Relaxed crystal structures

NaY(SeO4)2 (I-4), relaxed in r2SCAN:
{"group": "I-4", "cell": {"a": 5.019, "c": 11.395}, "sites": [["Na", "2a", 0, 0, 0], ["Y", "2c", 0, 0.5, 0.25], ["Se", "2b", 0, 0, 0.5], ["Se", "2d", 0, 0.5, 0.75], ["O", "8g", 0.1295, 0.2414, 0.4199], ["O", "8g", 0.1406, 0.7434, 0.8247]]}

RbY(SeO4)2 (I-4), relaxed in r2SCAN:
{"group": "I-4", "cell": {"a": 5.205, "c": 11.984}, "sites": [["Rb", "2a", 0, 0, 0], ["Y", "2c", 0, 0.5, 0.25], ["Se", "2b", 0, 0, 0.5], ["Se", "2d", 0, 0.5, 0.75], ["O", "8g", 0.0963, 0.2391, 0.4197], ["O", "8g", 0.1484, 0.7332, 0.817]]}

LiSc(SeO4)2 (I-4), relaxed in r2SCAN:
{"group": "I-4", "cell": {"a": 4.792, "c": 11.101}, "sites": [["Li", "2a", 0, 0, 0], ["Sc", "2c", 0, 0.5, 0.25], ["Se", "2b", 0, 0, 0.5], ["Se", "2d", 0, 0.5, 0.75], ["O", "8g", 0.1511, 0.2504, 0.4203], ["O", "8g", 0.1589, 0.7528, 0.8243]]}

LiY(SO4)2 (I-4), relaxed in r2SCAN:
{"group": "I-4", "cell": {"a": 4.784, "c": 11.144}, "sites": [["Li", "2a", 0, 0, 0], ["Y", "2c", 0, 0.5, 0.25], ["S", "2b", 0, 0, 0.5], ["S", "2d", 0, 0.5, 0.75], ["O", "8g", 0.1132, 0.2312, 0.4259], ["O", "8g", 0.1145, 0.7343, 0.8217]]}

NaLu(SO4)2 (I-4), relaxed in r2SCAN:
{"group": "I-4", "cell": {"a": 4.786, "c": 11.163}, "sites": [["Na", "2a", 0, 0, 0], ["Lu", "2c", 0, 0.5, 0.25], ["S", "2b", 0, 0, 0.5], ["S", "2d", 0, 0.5, 0.75], ["O", "8g", 0.107, 0.2323, 0.425], ["O", "8g", 0.1206, 0.7332, 0.8203]]}

KY(SeO4)2 (I-4), relaxed in r2SCAN:
{"group": "I-4", "cell": {"a": 5.136, "c": 11.743}, "sites": [["K", "2a", 0, 0, 0], ["Y", "2c", 0, 0.5, 0.25], ["Se", "2b", 0, 0, 0.5], ["Se", "2d", 0, 0.5, 0.75], ["O", "8g", 0.1092, 0.2393, 0.4193], ["O", "8g", 0.1446, 0.7371, 0.8201]]}

NaY(SO4)2 (I-4), relaxed in r2SCAN:
{"group": "I-4", "cell": {"a": 4.833, "c": 11.251}, "sites": [["Na", "2a", 0, 0, 0], ["Y", "2c", 0, 0.5, 0.25], ["S", "2b", 0, 0, 0.5], ["S", "2d", 0, 0.5, 0.75], ["O", "8g", 0.1045, 0.2304, 0.4255], ["O", "8g", 0.1146, 0.732, 0.8205]]}

LiY(SeO4)2 (I-4), relaxed in r2SCAN:
{"group": "I-4", "cell": {"a": 4.964, "c": 11.27}, "sites": [["Li", "2a", 0, 0, 0], ["Y", "2c", 0, 0.5, 0.25], ["Se", "2b", 0, 0, 0.5], ["Se", "2d", 0, 0.5, 0.75], ["O", "8g", 0.1387, 0.2432, 0.4208], ["O", "8g", 0.1401, 0.746, 0.8264]]}

LiY(SeO4)2 (I-4), relaxed in PBE0:
{"group": "I-4", "cell": {"a": 4.965, "c": 11.28}, "sites": [["Li", "2a", 0, 0, 0], ["Y", "2c", 0, 0.5, 0.25], ["Se", "2b", 0, 0, 0.5], ["Se", "2d", 0, 0.5, 0.75], ["O", "8g", 0.1366, 0.2421, 0.421], ["O", "8g", 0.1404, 0.7443, 0.8257]]}
